Relaxed structures from a DFT study of interstitial H in amorphous In-Ga-Zn oxide (In:Ga:Zn = 5:1:6)

They can include metastable forms and reference structures, such as a clean host or a free molecule. Learned potentials proposed many of the starting structures, and made any amorphous part.

A periodic cell (Ga6HIn30O90Zn36, charge +1), relaxed in r2SCAN:
163
Lattice="12.7773 0 0 0 12.7773 0 0 0 12.7773" pbc="T T T"
In 1.959 4.604 0.069
Zn 5.1 8.702 0.102
O 12.57 4.016 0.153
O 7.657 0.197 0.285
Zn 4.287 12.041 0.37
O 7.779 6.626 0.531
In 1.152 8.533 0.533
Zn 9.083 11.546 0.619
O 4.313 4.094 0.804
O 9.223 9.65 0.843
In 8.646 4.707 1.044
Zn 5.1 2.345 1.108
O 9.832 2.438 1.414
O 10.563 5.534 1.443
O 2.6 12.572 1.36
Zn 11.833 12.608 1.478
O 12.546 10.779 1.696
O 6.839 2.352 1.793
In 11.072 9.283 1.802
In 2.011 1.853 1.894
In 11.594 3.351 1.886
O 5.67 8.732 1.94
O 5.434 11.976 2.02
Zn 6.909 0.44 2.103
O 12.726 1.544 2.25
O 2.016 4.169 2.173
O 10.044 12.332 2.196
In 6.533 6.835 2.296
O 1.972 8.885 2.385
Ga 3.808 4.72 2.513
O 4.506 6.375 2.477
O 7.504 4.955 2.741
O 12.291 7.588 2.748
Zn 3.793 8.237 2.699
O 3.916 1.86 2.786
Zn 6.004 10.321 3.024
Zn 1.167 10.672 3.017
Ga 11.226 6.141 3.117
Zn 9.699 1.3 3.234
In 3.712 12.344 3.302
Zn 7.376 3.1 3.434
O 12.027 4.524 3.503
O 7.994 0.3 3.746
O 10.236 9.574 3.712
O 4.115 10.288 3.718
Zn 9.109 11.332 3.757
O 9.265 3.131 3.971
Zn 1.109 4.269 3.958
O 1.587 12.386 4.058
Zn 0.083 1.042 4.206
O 7.492 10.187 4.231
O 3.901 4.226 4.283
O 9.951 6.592 4.337
O 7.247 7.167 4.267
Zn 8.736 8.434 4.281
Zn 8.407 5.421 4.422
In 0.962 7.817 4.404
Ga 4.438 2.431 4.617
O 1.402 2.451 4.565
O 3.173 7.625 4.578
O 4.876 0.501 4.823
O 0.651 9.929 4.787
O 11.067 1.072 4.905
O 6.278 2.758 5.035
O 1.362 5.77 5.16
In 6.987 0.755 5.486
In 3.761 9.37 5.536
In 11.356 9.775 5.512
In 3.467 5.795 5.712
In 10.068 3.123 5.848
O 9.59 11.188 5.795
O 12.137 7.885 5.912
In 1.278 11.574 6.098
Zn 10.774 6.542 6.162
Ga 1.956 2.269 6.298
O 8.353 4.704 6.255
O 3.776 2.38 6.399
O 5.514 5.664 6.399
In 6.818 7.234 6.363
O 8.588 8.419 6.369
In 7.641 10.359 6.394
O 3.228 11.103 6.445
O 11.283 4.675 6.54
Zn 6.579 3.936 6.573
Zn 4.353 12.617 6.559
In 10.5 0.026 6.742
O 8.491 1.533 6.698
Zn 0.347 5.21 6.717
O 5.508 8.873 6.676
O 6.421 12.005 6.845
O 12.097 11.256 6.921
O 1.389 0.692 7.06
O 2.504 8.268 7.132
O 1.085 3.472 7.382
O 10.777 2.029 7.57
O 3.247 5.144 7.702
Zn 8.871 5.329 8.04
O 10.234 6.736 8.071
Zn 4.513 2.363 8.317
O 4.358 0.393 8.427
Zn 5.032 5.332 8.38
In 4.196 8.564 8.368
In 12.399 2.61 8.546
O 6.002 3.616 8.513
O 0.711 6.118 8.474
O 7.465 6.78 8.513
Ga 1.266 7.906 8.469
O 8.035 10.123 8.485
In 8.98 8.279 8.62
Zn 12.594 10.472 8.724
Zn 5.767 11.834 8.703
In 8.866 1.772 8.768
O 1.623 11.067 8.877
O 9.821 12.697 8.868
In 2.193 0.316 9.036
O 8.914 3.827 9.22
In 2.07 4.397 9.223
O 12.422 8.511 9.188
Zn 11.745 6.511 9.273
O 4.679 10.299 9.357
O 4.778 6.907 9.46
O 2.963 2.402 9.564
O 0.247 1.017 9.756
O 2.481 8.395 9.838
O 0.229 3.818 10.111
O 11.292 10.783 10.107
In 9.023 11.066 10.058
Zn 6.529 7.126 10.223
Zn 7.223 3.746 10.334
O 6.861 11.828 10.402
O 7.554 1.762 10.55
O 9.401 8.897 10.649
In 2.818 10.437 10.571
In 11.411 12.772 10.617
Zn 10.185 4.106 10.744
O 10.874 5.872 10.858
Zn 3.169 6.971 10.853
Zn 5.945 10.176 10.861
O 10.748 2.171 10.969
O 3.014 5.021 11.048
Zn 11.399 9.06 10.989
O 2.654 12.558 11.107
Zn 3.359 1.633 11.338
O 6.453 5.348 11.268
Ga 6.614 0.487 11.54
O 6.663 8.547 11.508
In 0.115 2.328 11.628
O 9.658 12.352 11.686
O 8.648 3.784 12.013
H 7.071 5.667 11.984
O 1.407 10.131 12.074
O 4.44 10.415 12.142
O 5.007 1.069 12.284
Zn 4.758 5.441 12.286
In 9.128 1.696 12.357
Zn 8.417 8.341 12.417
O 12.529 0.338 12.459
O 4.021 7.193 12.536
O 2.051 2.438 12.59
In 11.855 6.125 12.628
Zn 1.364 11.982 12.647
O 1.123 6.527 12.723
O 11.801 8.312 12.742

A periodic cell (Ga6HIn30O90Zn36, charge +1), relaxed in HSE06:
163
Lattice="12.7773 0 0 0 12.7773 0 0 0 12.7773" pbc="T T T"
O 12.579 4.039 0.14
In 1.968 4.605 0.072
Zn 5.163 8.655 0.11
O 7.666 0.242 0.283
Zn 4.286 12.01 0.372
In 1.098 8.565 0.581
Zn 9.116 11.629 0.611
O 7.785 6.929 0.745
O 4.346 4.073 0.837
O 9.269 9.738 0.822
In 8.637 5.094 1.035
Zn 5.101 2.308 1.108
O 10.031 2.159 1.401
O 10.613 5.591 1.414
O 2.604 12.564 1.367
Zn 11.809 12.673 1.49
O 12.549 10.816 1.686
O 6.829 2.309 1.796
In 11.063 9.354 1.813
In 2.016 1.847 1.862
In 11.572 3.366 1.856
O 5.583 8.762 1.989
O 5.423 11.965 2.032
Zn 6.91 0.415 2.126
O 12.76 1.581 2.247
O 2.034 4.174 2.155
O 10.063 12.249 2.244
In 6.449 6.895 2.403
O 1.954 8.921 2.397
Ga 3.812 4.723 2.518
O 4.452 6.395 2.578
O 7.488 5.001 2.728
O 3.89 1.839 2.788
O 12.304 7.634 2.756
Zn 3.752 8.289 2.767
Zn 1.154 10.703 3.024
Ga 11.252 6.182 3.102
Zn 5.972 10.331 3.082
Zn 9.723 1.261 3.244
In 3.713 12.348 3.307
Zn 7.434 3.118 3.363
O 12.033 4.555 3.434
O 10.243 9.561 3.731
O 8.005 0.295 3.769
O 4.099 10.318 3.812
Zn 9.104 11.313 3.768
O 9.302 3.136 3.94
Zn 1.097 4.286 3.928
O 1.587 12.415 4.067
Zn 0.075 1.081 4.183
O 3.9 4.213 4.285
O 9.947 6.612 4.295
O 7.234 7.175 4.323
Zn 8.736 8.438 4.311
O 7.489 10.182 4.261
Zn 8.409 5.447 4.414
In 0.936 7.846 4.418
Ga 4.448 2.411 4.583
O 1.366 2.484 4.573
O 3.115 7.676 4.642
O 4.919 0.493 4.801
O 0.637 9.96 4.794
O 11.071 1.074 4.914
O 6.289 2.753 4.973
O 1.338 5.784 5.145
In 7.019 0.788 5.5
In 11.364 9.802 5.511
In 3.711 9.396 5.626
In 3.431 5.801 5.678
In 10.068 3.128 5.832
O 9.612 11.191 5.806
O 12.115 7.915 5.899
Zn 10.756 6.571 6.139
In 1.245 11.63 6.074
O 8.345 4.701 6.232
Ga 1.929 2.271 6.28
O 3.742 2.314 6.341
Zn 6.539 3.993 6.441
O 5.48 5.713 6.366
In 6.782 7.282 6.391
O 8.554 8.435 6.398
In 7.679 10.397 6.404
O 11.261 4.709 6.465
O 3.167 11.151 6.464
Zn 4.372 12.603 6.526
In 10.506 0.043 6.731
O 8.535 1.533 6.723
Zn 0.33 5.211 6.722
O 5.456 8.87 6.73
O 6.439 12.024 6.842
O 12.102 11.272 6.924
O 1.319 0.731 7.105
O 2.527 8.292 7.229
O 1.084 3.484 7.366
O 10.826 2.055 7.559
O 3.203 5.13 7.663
Zn 8.869 5.342 8.007
O 10.215 6.762 8.062
Zn 4.404 2.319 8.238
O 5.883 3.579 8.322
Zn 4.978 5.354 8.311
O 4.33 0.359 8.408
In 4.222 8.516 8.448
In 12.503 2.488 8.516
O 0.71 6.121 8.492
O 7.456 6.771 8.529
O 8.06 10.145 8.482
Ga 1.296 7.897 8.551
In 8.94 8.279 8.638
Zn 12.593 10.482 8.735
Zn 5.752 11.821 8.701
In 9.012 1.785 8.804
O 9.87 12.695 8.848
O 1.629 11.036 8.936
In 2.198 0.26 9.05
O 8.86 3.835 9.206
In 2.052 4.396 9.221
O 12.449 8.515 9.225
Zn 11.729 6.537 9.252
O 4.667 10.283 9.373
O 2.93 2.377 9.546
O 4.817 6.845 9.5
O 0.244 0.965 9.805
Zn 6.994 3.561 9.908
O 2.518 8.346 9.923
In 9.043 11.081 10.041
O 0.229 3.758 10.071
O 11.305 10.803 10.129
Zn 6.561 6.991 10.319
O 6.853 11.832 10.4
O 7.577 1.784 10.562
O 9.409 8.921 10.627
In 2.823 10.409 10.61
In 11.395 12.776 10.671
Zn 10.095 4.153 10.757
O 10.896 5.877 10.858
Zn 3.211 6.925 10.942
Zn 5.942 10.171 10.861
O 10.67 2.205 10.961
O 3.002 4.974 11.05
Zn 11.4 9.076 10.999
O 6.506 5.055 11.134
O 2.667 12.533 11.121
Zn 3.338 1.614 11.334
Ga 6.631 0.487 11.537
O 6.688 8.534 11.465
In 0.084 2.349 11.625
O 9.613 12.376 11.641
H 7.3 4.793 11.671
O 1.418 10.125 12.107
O 8.667 3.93 12.173
Zn 4.88 5.292 12.245
O 4.452 10.367 12.159
O 5.011 1.054 12.265
In 9.069 1.803 12.394
Zn 8.415 8.471 12.425
O 12.521 0.37 12.469
O 4.239 7.052 12.519
O 2.035 2.443 12.58
In 11.91 6.143 12.594
O 1.169 6.558 12.735
Zn 1.349 11.984 12.653
O 11.797 8.318 12.761

A periodic cell (Ga6HIn30O90Zn36, charge +1), relaxed in r2SCAN:
163
Lattice="12.7773 0 0 0 12.7773 0 0 0 12.7773" pbc="T T T"
O 11.639 8.384 0
O 12.468 4.001 0.132
In 1.74 4.638 0.083
Zn 5.09 8.596 0.081
O 7.63 0.128 0.269
H 9.609 4.448 0.341
Zn 4.285 12.008 0.354
In 7.196 4.652 0.592
O 7.543 6.743 0.644
Zn 8.987 11.485 0.584
In 0.873 8.702 0.773
O 4.912 4.251 0.864
O 9.04 9.607 0.879
Zn 5.154 2.3 1.082
O 10.28 1.726 1.345
Zn 11.717 0.007 1.409
O 10.523 5.471 1.411
O 2.617 12.559 1.367
O 7.067 2.458 1.473
O 12.586 10.77 1.622
In 10.905 9.501 1.825
In 2.056 1.859 1.859
In 11.379 3.378 1.929
O 5.583 8.836 1.943
O 5.439 12.018 2.017
Zn 6.93 0.464 2.053
O 2.242 4.219 2.061
O 0.019 1.614 2.243
O 10.088 11.941 2.214
Ga 4.012 4.796 2.442
In 6.47 6.985 2.43
O 1.934 8.963 2.521
O 4.013 1.875 2.682
O 7.285 4.945 2.738
O 4.464 6.503 2.731
O 12.282 7.674 2.672
Zn 3.774 8.389 2.831
Ga 11.237 6.182 3.005
Zn 6.003 10.37 3.051
Zn 1.087 10.776 3.069
Zn 9.839 1.089 3.252
Zn 7.607 3.075 3.254
In 3.718 12.319 3.305
O 12.154 4.609 3.374
O 8.025 0.347 3.666
O 9.523 3.081 3.726
Zn 1.216 4.316 3.82
O 10.232 9.52 3.798
Zn 9.06 11.256 3.797
O 4.161 10.317 3.861
O 1.613 12.443 4.074
Zn 0.134 1.115 4.156
O 3.978 4.206 4.218
Zn 8.39 5.443 4.274
O 9.973 6.558 4.279
O 7.275 7.191 4.342
O 7.457 10.198 4.288
In 0.966 7.885 4.37
Zn 8.789 8.384 4.355
Ga 4.543 2.434 4.515
O 1.489 2.501 4.492
O 4.958 0.508 4.743
O 3.155 7.758 4.716
O 0.59 10.017 4.827
O 11.12 1.022 4.876
O 6.414 2.723 4.851
O 1.418 5.8 5.064
In 7.052 0.74 5.462
In 3.525 5.826 5.598
In 11.351 9.785 5.578
In 10.137 3.124 5.735
In 3.777 9.448 5.745
O 9.565 11.194 5.822
O 12.161 7.887 5.889
O 8.449 4.63 6.132
Zn 10.802 6.527 6.097
In 1.234 11.66 6.105
Ga 2.027 2.314 6.225
O 3.852 2.286 6.317
O 5.574 5.626 6.323
Zn 6.642 3.92 6.384
O 11.342 4.675 6.427
In 6.832 7.234 6.427
O 8.604 8.414 6.42
In 7.618 10.341 6.443
O 3.189 11.258 6.46
Zn 4.371 12.734 6.509
Zn 0.399 5.24 6.627
In 10.479 0.04 6.741
O 8.578 1.525 6.663
O 5.535 8.85 6.817
O 6.419 12.028 6.84
O 12.083 11.295 6.971
O 1.329 0.809 7.095
O 1.16 3.527 7.294
O 2.606 8.347 7.3
O 10.848 2.05 7.528
O 3.271 5.137 7.605
Zn 8.921 5.286 7.947
O 10.256 6.72 8.019
Zn 4.475 2.338 8.27
O 6.023 3.508 8.305
Zn 5.058 5.263 8.269
O 4.34 0.376 8.434
In 12.597 2.442 8.407
O 0.747 6.133 8.43
O 7.504 6.67 8.537
Ga 1.321 7.919 8.544
O 8.01 10.085 8.517
In 4.291 8.348 8.586
In 8.956 8.219 8.67
Zn 12.599 10.459 8.743
Zn 5.703 11.767 8.675
In 9.028 1.825 8.796
O 1.626 11.03 8.928
O 9.82 12.701 8.871
In 2.227 0.257 9.051
In 2.068 4.457 9.178
Zn 11.768 6.501 9.211
O 12.453 8.498 9.227
O 8.889 3.856 9.25
O 4.662 10.232 9.367
O 2.975 2.439 9.543
O 4.883 6.65 9.552
O 0.267 0.941 9.774
O 0.218 3.737 10.006
Zn 7.026 3.663 10.021
O 2.515 8.305 9.966
O 11.255 10.759 10.083
In 9 11.055 10.052
Zn 6.614 6.807 10.391
O 6.83 11.846 10.375
In 2.831 10.39 10.617
In 11.401 12.74 10.625
O 7.635 1.847 10.701
Zn 10.248 4.107 10.7
O 9.363 8.869 10.67
O 10.905 5.878 10.807
O 10.663 2.157 10.916
Zn 5.964 10.144 10.853
Zn 11.351 9.045 10.979
O 2.805 5.073 11.102
O 2.684 12.537 11.132
Zn 3.336 1.637 11.322
O 6.453 4.96 11.304
Zn 2.567 7.098 11.396
O 6.606 8.458 11.423
Ga 6.612 0.495 11.522
In 0.086 2.332 11.595
O 9.648 12.306 11.688
Zn 4.637 5.402 11.882
O 1.427 10.088 12.13
O 4.47 10.372 12.15
O 5.006 1.077 12.267
O 12.546 0.34 12.426
In 9.129 1.669 12.406
Zn 8.297 8.302 12.44
O 9.044 3.944 12.475
O 2.059 2.479 12.572
In 11.718 6.209 12.65
O 4.016 7.065 12.617
O 1.034 6.67 12.707
Zn 1.345 11.95 12.674

A periodic cell (Ga6HIn30O90Zn36, charge +1), relaxed in HSE06:
163
Lattice="12.7773 0 0 0 12.7773 0 0 0 12.7773" pbc="T T T"
O 12.504 3.996 0.105
In 1.755 4.632 0.077
Zn 5.105 8.595 0.087
O 7.666 0.145 0.273
H 9.607 4.441 0.339
Zn 4.314 12.002 0.37
In 7.201 4.659 0.608
Zn 9.046 11.498 0.595
O 7.534 6.744 0.674
In 0.893 8.702 0.741
O 4.914 4.25 0.88
O 9.101 9.611 0.875
Zn 5.152 2.298 1.087
O 10.285 1.776 1.346
O 10.557 5.46 1.372
O 2.636 12.559 1.368
Zn 11.734 12.769 1.414
O 7.046 2.455 1.504
O 12.559 10.747 1.632
In 2.068 1.846 1.839
In 10.937 9.427 1.839
In 11.438 3.378 1.873
O 2.241 4.215 2.049
O 5.574 8.823 1.959
O 5.448 12.022 2.038
Zn 6.951 0.463 2.059
O 0.044 1.614 2.229
O 10.083 12.013 2.232
In 6.45 6.973 2.445
Ga 4.003 4.789 2.45
O 1.91 8.929 2.506
O 3.997 1.88 2.69
O 7.277 4.947 2.741
O 4.454 6.494 2.727
O 12.251 7.658 2.673
Zn 3.755 8.374 2.834
Ga 11.218 6.157 2.989
Zn 5.988 10.357 3.072
Zn 1.085 10.754 3.057
Zn 9.829 1.123 3.262
Zn 7.576 3.08 3.277
O 12.145 4.592 3.345
In 3.723 12.319 3.309
O 8.016 0.35 3.695
O 9.472 3.075 3.787
Zn 1.207 4.309 3.817
O 10.233 9.53 3.793
Zn 9.075 11.269 3.794
O 4.139 10.315 3.865
Zn 0.133 1.128 4.147
O 1.612 12.432 4.058
O 3.961 4.21 4.225
Zn 8.377 5.448 4.286
O 9.959 6.558 4.254
O 7.262 7.193 4.344
O 7.469 10.204 4.29
In 0.942 7.872 4.364
Zn 8.775 8.398 4.359
Ga 4.518 2.433 4.528
O 1.475 2.504 4.512
O 3.119 7.743 4.721
O 4.936 0.509 4.753
O 0.596 10.005 4.817
O 11.128 1.022 4.888
O 6.382 2.722 4.879
O 1.398 5.792 5.066
In 7.042 0.757 5.47
In 3.495 5.816 5.608
In 11.365 9.799 5.556
In 3.746 9.427 5.737
In 10.114 3.138 5.756
O 9.593 11.198 5.825
O 12.137 7.899 5.861
O 8.426 4.641 6.15
Zn 10.781 6.539 6.083
In 1.232 11.665 6.072
Ga 2.011 2.308 6.238
O 3.829 2.296 6.317
O 5.544 5.653 6.325
Zn 6.614 3.944 6.395
O 11.323 4.69 6.408
In 6.796 7.259 6.418
O 8.562 8.424 6.42
In 7.655 10.372 6.43
O 3.164 11.23 6.45
Zn 4.37 12.685 6.505
Zn 0.387 5.225 6.64
In 10.492 0.049 6.734
O 8.567 1.518 6.682
O 5.488 8.841 6.81
O 6.429 12.028 6.828
O 12.099 11.296 6.95
O 1.339 0.789 7.093
O 1.133 3.505 7.307
O 2.597 8.337 7.313
O 10.847 2.059 7.526
O 3.248 5.112 7.604
Zn 8.896 5.306 7.96
O 10.231 6.745 8.013
Zn 4.466 2.33 8.252
O 6.001 3.524 8.323
Zn 5.032 5.278 8.267
O 4.341 0.364 8.417
In 12.587 2.423 8.42
O 0.743 6.126 8.444
O 7.489 6.696 8.535
O 8.042 10.116 8.494
Ga 1.326 7.905 8.561
In 4.278 8.37 8.579
In 8.928 8.234 8.659
Zn 12.615 10.466 8.734
Zn 5.718 11.771 8.681
In 9.027 1.825 8.784
O 9.84 12.72 8.866
In 2.234 0.247 9.043
O 1.641 11.032 8.956
O 8.891 3.848 9.247
In 2.061 4.436 9.178
Zn 11.751 6.524 9.192
O 12.461 8.504 9.216
O 4.672 10.23 9.375
O 2.976 2.423 9.538
O 4.873 6.68 9.534
O 0.268 0.929 9.77
O 0.235 3.708 10.002
Zn 7.027 3.659 10.028
O 2.514 8.312 9.974
In 9.027 11.066 10.033
O 11.274 10.779 10.078
Zn 6.59 6.814 10.395
O 6.848 11.848 10.382
O 9.365 8.892 10.638
In 2.845 10.392 10.621
In 11.409 12.745 10.631
O 7.659 1.844 10.7
Zn 10.234 4.107 10.707
O 10.933 5.864 10.803
O 10.689 2.161 10.94
Zn 5.969 10.149 10.86
Zn 11.344 9.054 10.963
O 2.812 5.052 11.1
O 2.695 12.539 11.117
Zn 3.355 1.625 11.316
O 6.458 4.96 11.317
Zn 2.6 7.076 11.378
O 6.626 8.466 11.434
Ga 6.645 0.496 11.53
In 0.109 2.321 11.585
O 9.659 12.307 11.675
Zn 4.642 5.381 11.913
O 1.463 10.1 12.145
O 4.48 10.374 12.152
O 5.031 1.07 12.264
O 12.556 0.342 12.423
In 9.157 1.669 12.405
O 9.031 3.942 12.487
Zn 8.294 8.315 12.471
O 2.072 2.471 12.569
In 11.749 6.21 12.628
O 4.037 7.063 12.605
Zn 1.375 11.971 12.649
O 1.053 6.663 12.706
O 11.672 8.372 12.757

A periodic cell (Ga6HIn30O90Zn36, charge -1), relaxed in r2SCAN:
163
Lattice="12.7773 0 0 0 12.7773 0 0 0 12.7773" pbc="T T T"
Zn 5.508 5.255 0.018
O 11.733 8.415 0.039
O 12.541 4.039 0.075
In 2.018 4.643 0.115
O 1.168 6.591 0.093
Zn 5.179 8.601 0.129
Zn 1.131 11.8 0.146
O 7.598 0.369 0.339
O 9.225 9.819 0.335
Zn 4.133 12.025 0.265
Zn 8.835 11.642 0.496
In 0.98 8.555 0.795
O 4.23 4.091 0.884
Zn 4.915 2.285 1.137
O 7.112 5.205 1.443
O 10.502 5.788 1.384
O 2.531 12.54 1.394
Zn 11.58 0.119 1.507
O 10.085 1.762 1.468
In 11.11 3.573 1.578
In 10.837 9.75 1.648
O 12.598 10.955 1.641
In 1.884 1.862 1.917
H 9.001 7.124 1.973
O 5.531 8.725 2.028
O 5.367 11.94 1.953
O 6.508 2.288 2.111
O 10.009 11.838 2.09
Zn 6.811 0.417 2.194
O 12.644 1.652 2.245
O 1.965 4.191 2.212
O 8.361 7.824 2.165
In 6.438 6.901 2.523
O 2.01 9.067 2.481
Zn 7.598 3.674 2.562
Ga 3.731 4.719 2.598
O 4.403 6.388 2.729
O 3.769 1.807 2.823
O 12.529 7.526 2.775
Zn 3.736 8.302 2.845
Ga 11.283 6.224 3.047
Zn 5.941 10.348 3.026
Zn 1.095 10.78 3.074
Zn 9.561 1.382 3.302
O 11.864 4.483 3.293
In 3.674 12.349 3.282
O 8.045 0.249 3.744
O 9.112 3.473 3.75
O 10.308 9.524 3.672
Zn 9.053 11.231 3.743
Zn 0.888 4.3 3.883
O 4.136 10.352 3.89
Zn 12.712 1.193 4.142
Zn 8.739 8.29 4.108
O 1.495 12.504 4.094
O 7.457 10.06 4.185
O 3.895 4.162 4.344
O 10 6.6 4.312
O 7.239 6.656 4.425
Zn 8.6 5.259 4.528
In 0.967 7.847 4.471
Ga 4.534 2.394 4.572
O 1.248 2.529 4.609
O 4.98 0.469 4.721
O 3.129 7.706 4.736
O 10.879 1.221 4.835
O 0.648 9.995 4.835
O 6.294 2.765 5.097
O 1.338 5.744 5.138
In 7.042 0.85 5.474
In 11.345 9.799 5.481
In 3.435 5.768 5.717
In 3.71 9.454 5.719
In 10.057 3.1 5.83
O 9.559 11.153 5.752
O 12.146 7.943 5.951
Zn 10.808 6.571 6.114
In 1.208 11.698 6.075
O 3.758 2.168 6.348
Ga 1.951 2.29 6.254
O 11.289 4.689 6.334
O 8.548 8.399 6.289
In 7.561 10.322 6.327
O 8.437 4.565 6.382
In 6.813 7.175 6.419
Zn 6.576 3.958 6.535
O 5.462 5.649 6.479
O 3.155 11.264 6.491
Zn 4.394 12.711 6.502
In 10.363 0.026 6.72
O 8.605 1.53 6.705
Zn 0.321 5.188 6.714
O 5.545 8.879 6.715
O 6.441 12.044 6.798
O 12.053 11.316 6.923
O 1.285 0.781 7.179
O 2.636 8.305 7.323
O 1.081 3.482 7.353
O 10.896 1.988 7.539
O 3.208 5.047 7.698
O 10.271 6.767 8.008
Zn 8.955 5.321 8.109
Zn 4.429 2.34 8.298
O 4.413 0.366 8.438
In 12.662 2.197 8.439
Zn 4.964 5.259 8.406
O 7.95 10.149 8.434
O 5.954 3.542 8.455
O 0.725 6.142 8.454
O 7.513 6.742 8.515
In 8.948 8.301 8.498
In 4.361 8.492 8.521
Ga 1.42 7.883 8.659
Zn 12.618 10.481 8.696
Zn 5.823 11.787 8.677
O 9.786 12.649 8.809
In 9.139 1.831 8.901
O 1.669 10.953 8.973
In 2.336 0.15 9.095
In 1.923 4.391 9.212
Zn 11.764 6.646 9.227
O 9.009 3.866 9.349
O 12.561 8.54 9.275
O 4.708 10.302 9.402
O 2.887 2.342 9.544
O 4.921 6.79 9.533
O 0.387 0.826 9.891
O 0.037 3.639 9.981
O 2.66 8.244 10.038
In 9.013 11.059 10.014
Zn 7.099 3.702 10.08
O 11.329 10.798 10.09
Zn 6.661 6.884 10.392
O 9.508 8.93 10.421
O 6.839 11.872 10.447
O 7.613 1.864 10.665
Zn 10.589 4.05 10.685
In 2.8 10.318 10.711
In 11.433 12.722 10.702
O 10.692 2.024 10.763
O 11.006 5.926 10.819
Zn 5.962 10.182 10.919
O 2.764 4.983 10.992
Zn 3.468 6.765 11.014
Zn 11.47 9.107 11.014
O 2.801 12.456 11.197
Zn 3.309 1.616 11.335
O 6.771 5.116 11.304
O 6.719 8.527 11.479
Ga 6.593 0.56 11.553
In 0.172 2.304 11.627
O 9.565 12.413 11.604
Zn 8.591 8.309 12.136
O 1.345 10.043 12.164
O 4.443 10.288 12.207
O 4.974 1.112 12.282
In 9.158 1.75 12.318
O 12.482 0.376 12.513
O 9.527 3.827 12.501
O 2.059 2.44 12.616
In 8.582 5.703 12.616
In 11.909 6.217 12.632
O 4.484 6.87 12.604

A periodic cell (Ga6HIn30O90Zn36, charge -1), relaxed in HSE06:
163
Lattice="12.7773 0 0 0 12.7773 0 0 0 12.7773" pbc="T T T"
Zn 5.496 5.265 0.027
O 11.756 8.43 0.042
O 12.534 4.027 0.059
In 1.99 4.633 0.113
O 1.149 6.577 0.113
Zn 5.201 8.608 0.133
Zn 1.134 11.791 0.165
O 7.623 0.372 0.333
O 9.255 9.813 0.348
Zn 4.154 12.018 0.275
Zn 8.872 11.643 0.48
In 1.001 8.55 0.765
O 4.227 4.083 0.882
Zn 4.921 2.284 1.137
O 7.103 5.22 1.449
O 10.525 5.794 1.384
O 2.55 12.539 1.394
Zn 11.593 0.129 1.51
O 10.099 1.789 1.469
In 11.109 3.597 1.552
In 10.855 9.772 1.651
O 12.603 10.964 1.651
In 1.898 1.848 1.899
H 8.979 7.152 1.962
O 5.521 8.708 2.042
O 5.379 11.94 1.97
O 6.512 2.285 2.107
O 10.02 11.848 2.086
Zn 6.827 0.42 2.193
O 12.676 1.632 2.247
O 1.965 4.18 2.2
O 8.335 7.832 2.191
O 2.025 9.071 2.428
Zn 7.596 3.679 2.546
In 6.432 6.897 2.545
Ga 3.726 4.707 2.591
O 4.403 6.372 2.721
O 3.761 1.804 2.826
O 12.551 7.495 2.819
Zn 3.717 8.27 2.839
Zn 5.926 10.33 3.043
Ga 11.287 6.214 3.055
Zn 1.116 10.751 3.073
Zn 9.559 1.426 3.314
O 11.856 4.467 3.277
In 3.684 12.349 3.284
O 10.327 9.535 3.667
Zn 9.064 11.247 3.741
O 8.055 0.267 3.755
O 9.084 3.481 3.77
Zn 0.881 4.289 3.872
O 4.122 10.356 3.9
Zn 12.719 1.203 4.141
Zn 8.748 8.299 4.111
O 1.508 12.486 4.097
O 7.467 10.081 4.191
O 3.895 4.159 4.337
O 10.002 6.604 4.312
O 7.223 6.648 4.44
In 0.948 7.819 4.513
Ga 4.523 2.388 4.582
O 1.238 2.533 4.633
Zn 8.605 5.271 4.556
O 4.973 0.468 4.723
O 3.1 7.689 4.742
O 10.882 1.241 4.847
O 0.664 9.974 4.836
O 6.273 2.748 5.127
O 1.332 5.722 5.151
In 7.046 0.855 5.476
In 11.367 9.813 5.465
In 3.422 5.743 5.715
In 3.691 9.437 5.709
O 9.586 11.161 5.75
In 10.052 3.103 5.846
O 12.127 7.96 5.964
Zn 10.796 6.581 6.123
In 1.218 11.695 6.062
O 3.742 2.17 6.344
Ga 1.942 2.281 6.268
O 11.278 4.694 6.322
O 8.513 8.403 6.292
In 7.597 10.344 6.317
O 8.435 4.552 6.395
In 6.779 7.194 6.415
Zn 6.566 3.967 6.54
O 5.445 5.657 6.472
O 3.147 11.239 6.485
Zn 4.394 12.681 6.492
In 10.37 0.038 6.712
O 8.616 1.527 6.706
Zn 0.316 5.161 6.728
O 5.502 8.863 6.716
O 6.458 12.043 6.786
O 12.069 11.321 6.9
O 1.29 0.767 7.183
O 2.615 8.312 7.331
O 1.073 3.462 7.373
O 10.904 1.991 7.546
O 3.191 5.033 7.694
O 10.244 6.778 8.015
Zn 8.932 5.326 8.117
Zn 4.42 2.334 8.284
O 4.407 0.359 8.418
In 12.663 2.181 8.449
Zn 4.948 5.267 8.395
O 7.979 10.163 8.412
O 5.938 3.55 8.462
O 0.722 6.138 8.463
O 7.493 6.751 8.507
In 8.918 8.3 8.498
In 4.332 8.501 8.515
Ga 1.414 7.876 8.669
Zn 12.632 10.49 8.692
Zn 5.819 11.789 8.672
O 9.793 12.661 8.792
In 9.157 1.833 8.902
O 1.68 10.962 8.985
In 2.339 0.15 9.095
In 1.917 4.38 9.217
Zn 11.754 6.659 9.214
O 9.011 3.857 9.348
O 12.562 8.545 9.274
O 4.71 10.293 9.395
O 2.893 2.336 9.547
O 4.903 6.805 9.514
O 0.382 0.818 9.892
O 0.052 3.612 9.982
O 2.651 8.253 10.04
In 9.033 11.072 9.983
Zn 7.098 3.692 10.08
O 11.34 10.817 10.083
Zn 6.629 6.883 10.4
O 9.507 8.956 10.397
O 6.847 11.873 10.44
O 7.631 1.859 10.667
Zn 10.578 4.055 10.703
In 2.807 10.328 10.71
In 11.438 12.725 10.714
O 10.696 2.022 10.78
O 11.04 5.921 10.819
Zn 5.96 10.185 10.909
O 2.725 4.992 10.997
Zn 3.462 6.762 11.007
Zn 11.466 9.12 11.005
O 2.819 12.457 11.175
Zn 3.319 1.605 11.338
O 6.755 5.109 11.301
O 6.728 8.536 11.472
Ga 6.616 0.556 11.552
In 0.177 2.295 11.623
O 9.565 12.412 11.579
Zn 8.605 8.321 12.125
O 1.365 10.048 12.163
O 4.451 10.291 12.2
O 4.996 1.103 12.279
In 9.168 1.754 12.321
O 12.488 0.376 12.507
O 9.506 3.832 12.507
O 2.055 2.436 12.612
In 8.558 5.707 12.611
In 11.899 6.236 12.633
O 4.494 6.886 12.583
